Relaxed surfaces of Cu3Ti3O8 (R-3m)

Miller indices refer to the conventional cell with roughly a = 6.0 Å, c = 17.1 Å. A slab's termination, or an adsorbate's site, needn't be the most stable one. Unless it was free, the lattice is the bulk crystal's, which may come from another functional.

A (0001) slab (12 Cu, 32 O and 12 Ti atoms, net moment 3.9 μB), relaxed in r2SCAN with the first 22 atoms held:
56
Lattice="5.9142 0 0 0 10.2437 0 0 0 26.0155" pbc="T T F"
O 1.376 0.794 11.225
O 4.539 0.794 11.225
O 0 3.415 11.181
O 2.957 3.533 11.225
O 1.582 5.916 11.225
O 4.333 5.916 11.225
O 2.957 8.536 11.181
O 0 8.655 11.225
Cu 1.479 0.854 13.008
Cu 4.436 0.854 13.008
Cu 2.957 3.415 13.008
Cu 1.479 5.975 13.008
Cu 4.436 5.975 13.008
Cu 0 8.536 13.008
O 1.582 0.913 14.79
O 4.333 0.913 14.79
O 2.957 3.296 14.79
O 0 3.415 14.835
O 1.376 6.035 14.79
O 4.539 6.035 14.79
O 0 8.417 14.79
O 2.957 8.536 14.835
Cu 2.889 8.522 7.952
Cu 3 1.728 8.886
Cu 5.84 6.796 8.909
O 4.318 7.829 9.037
O 2.908 10.128 9.047
O 1.374 2.585 9.115
O 4.587 2.65 9.102
O 0.034 4.974 9.141
O 1.54 7.722 9.076
O 2.963 5.145 9.194
O 5.906 10.232 9.204
Ti 5.894 1.739 10.075
Ti 1.48 4.233 10.086
Ti 4.457 4.234 10.228
Ti 2.92 6.758 10.29
Ti 4.467 9.42 10.292
Ti 1.464 9.454 10.289
Ti 1.51 2.531 15.723
Ti 4.421 2.497 15.727
Ti 5.877 5.193 15.726
Ti 1.499 7.717 15.788
Ti 4.437 7.718 15.929
Ti 2.937 10.212 15.941
O 2.949 1.719 16.812
O 0.006 6.806 16.821
O 4.497 4.229 16.939
O 2.991 6.977 16.874
O 1.63 9.301 16.914
O 4.331 9.366 16.9
O 5.865 1.823 16.968
O 1.36 4.122 16.979
Cu 2.883 5.155 17.107
Cu 0.043 10.223 17.129
Cu 5.846 3.429 18.064

A (0001) slab (6 Cu, 16 O and 6 Ti atoms, net moment 4 μB), relaxed in r2SCAN with the first 10 atoms held:
28
Lattice="5.9142 0 0 -2.9571 5.1218 0 0 0 24.2329" pbc="T T F"
Ti 0 1.707 10.179
Ti -1.479 4.268 10.179
Ti 1.479 4.268 10.179
O 1.376 0.794 11.225
O 4.539 0.794 11.225
O 0 3.415 11.181
O 2.957 3.533 11.225
Cu 1.479 0.854 13.008
Cu 4.436 0.854 13.008
Cu 2.957 3.415 13.008
Cu 2.957 0.341 7.4
Cu 1.774 2.39 7.4
Cu 4.14 2.39 7.4
O -1.349 2.635 9.129
O 1.349 2.635 9.129
O 0 4.973 9.129
O 0 0 9.166
O 1.671 0.965 14.728
O 4.243 0.965 14.728
O 2.957 3.193 14.728
O 0 3.415 14.913
Ti -1.412 2.6 16.077
Ti 1.412 2.6 16.077
Ti 0 5.045 16.077
O 2.957 1.707 16.854
O 0 1.785 16.875
O -1.411 4.229 16.875
O 1.411 4.229 16.875
